Computed properties of Rb4HfSe4 (I-42m)

Rb4HfSe4 was derived from Rb4HfS4 (I-42m; itself a constructed crystal) by replacing S by Se.

How was it computed?
Structure relaxed by HSE06 in the program VASP. Also run on that structure: G0W0@r2SCAN (VASP) and rSCAN (VASP). Relaxed separately: r2SCAN (VASP).

Computing times, on virtual CPUs of a shared Intel Xeon server
Method | k-points | One run
HSE06 (VASP) | 3×3×3 | 12 min on 16 CPUs
r2SCAN (VASP) | 4×4×4 | 5.3 min on 2 CPUs
rSCAN (VASP) | 4×4×4 | 11 min on 1 CPU
MS-PBEl (VASP) | 4×4×4 | 8.6 min on 1 CPU
G0W0@r2SCAN (VASP) | 2×2×2 | 29 min on 16 CPUs
evGW@r2SCAN (VASP) | 2×2×2 | 37 min on 16 CPUs
One run is the wall time to compute the 9-atom cell from scratch, at fixed geometry with those k-points, plus any analysis of its bands, orbitals and charges, which differs between methods. Semilocal runs correct the energies, forces and stresses of HSE06 (VASP) for a coarse k-mesh, and a single run's time leaves them out.

A machine-learned potential finds that this structure, once disturbed, distorts and gains at least 8 meV per atom. The G0W0@r2SCAN gap is rough, as its basis and k-mesh aren't fully converged. The HSE06 k-mesh is coarse, which can put its gap about 0.05 eV off.

What does the calculation predict?
Band gap (eV): HSE06 gives 3.00, G0W0@r2SCAN gives 4.01, r2SCAN gives 2.57, rSCAN gives 2.52
Formation energy (eV/atom): HSE06 gives −1.366, r2SCAN gives −1.427
Volume per atom (Å³): HSE06 gives 51.08, r2SCAN gives 49.76
Harmonic-mean electron mass (m_e): r2SCAN gives 0.571
Harmonic-mean hole mass (m_e): r2SCAN gives 2.62

In HSE06 the gap is indirect; the conduction edge is mainly Se s and Rb s. evGW@r2SCAN tends to overestimate gaps. The self-consistent evGW@r2SCAN in the program VASP gives a band gap of 4.57 eV. The machine-learned potential SevenNet-0+D3(BJ) has no result, as its relaxation didn't settle in 90 steps.

Where are the atoms?
data_Rb4HfSe4
_symmetry_space_group_name_H-M 'I-42m'
_symmetry_Int_Tables_number 121
_cell_length_a 8.116
_cell_length_b 8.116
_cell_length_c 13.958
_cell_angle_alpha 90
_cell_angle_beta 90
_cell_angle_gamma 90
loop_
_atom_site_label
_atom_site_fract_x
_atom_site_fract_y
_atom_site_fract_z
Se1 0.3216 0.3216 0.3948
Rb1 0 0.5 0
Rb2 0 0 0.2958
Hf1 0 0 0